Relaxed surfaces of Ca3As2S6 (P-1)

Miller indices refer to the conventional cell with roughly a = 6.8 Å, b = 6.8 Å, c = 7.1 Å, alpha = 99.3°, beta = 99.3°, gamma = 120.0°. A slab's termination, or an adsorbate's site, needn't be the most stable one. Unless it was free, the lattice is the bulk crystal's, which may come from another functional.

A (001) slab (4 As, 6 Ca and 12 S atoms), relaxed in r2SCAN+rVV10:
22
Lattice="6.8326 0 0 -3.3582 5.9475 0 0 0 26.834" pbc="T T F"
As 1.184 5.892 7.535
S 3.516 1.76 8.495
S 0.148 4.115 8.468
S 3.276 5.889 8.488
Ca 5.705 1.922 10.141
Ca 2.373 3.875 10.127
Ca -1.161 5.927 10.128
S 1.071 2.099 11.772
S -2.062 3.913 11.776
S 1.064 5.7 11.784
As 0.031 3.922 12.79
As 3.427 1.876 14.044
S 2.394 0.099 15.05
S 5.52 1.885 15.058
S 2.387 3.699 15.062
Ca 1.085 1.923 16.707
Ca 4.585 3.877 16.693
Ca 1.26 5.819 16.706
S -0.058 4.038 18.339
S -3.176 5.856 18.346
S 3.31 1.684 18.366
As -1.084 5.854 19.299

A (001) slab (6 As, 9 Ca and 18 S atoms), relaxed in r2SCAN+rVV10 with the first 13 atoms held:
33
Lattice="6.8326 0 0 -3.3582 5.9475 0 0 0 33.2519" pbc="T T F"
As 0.036 3.93 12.906
As 3.422 1.869 13.928
S 2.386 0.069 14.983
S 5.539 1.89 14.985
S 2.37 3.707 14.999
Ca 1.075 1.907 16.626
Ca 4.583 3.866 16.626
Ca 1.258 5.824 16.626
S 3.306 1.715 18.269
S -0.037 4.025 18.253
S -3.205 5.842 18.267
As -1.088 5.862 19.324
As 2.297 3.802 20.346
As 1.19 5.898 7.606
S 0.156 4.12 8.539
S 3.522 1.763 8.569
S 3.282 5.894 8.559
Ca 5.715 1.928 10.209
Ca 2.379 3.882 10.2
Ca -1.158 5.929 10.2
S 1.079 2.106 11.84
S -2.056 3.912 11.846
S 1.063 5.704 11.854
S 1.27 2.027 21.398
S 4.39 3.82 21.406
S 1.255 5.626 21.411
Ca 3.451 5.803 23.043
Ca 3.492 1.802 23.052
Ca -0.046 3.85 23.052
S 2.169 0.021 24.683
S -0.949 1.838 24.693
S 2.177 3.612 24.713
As 1.143 1.833 25.645
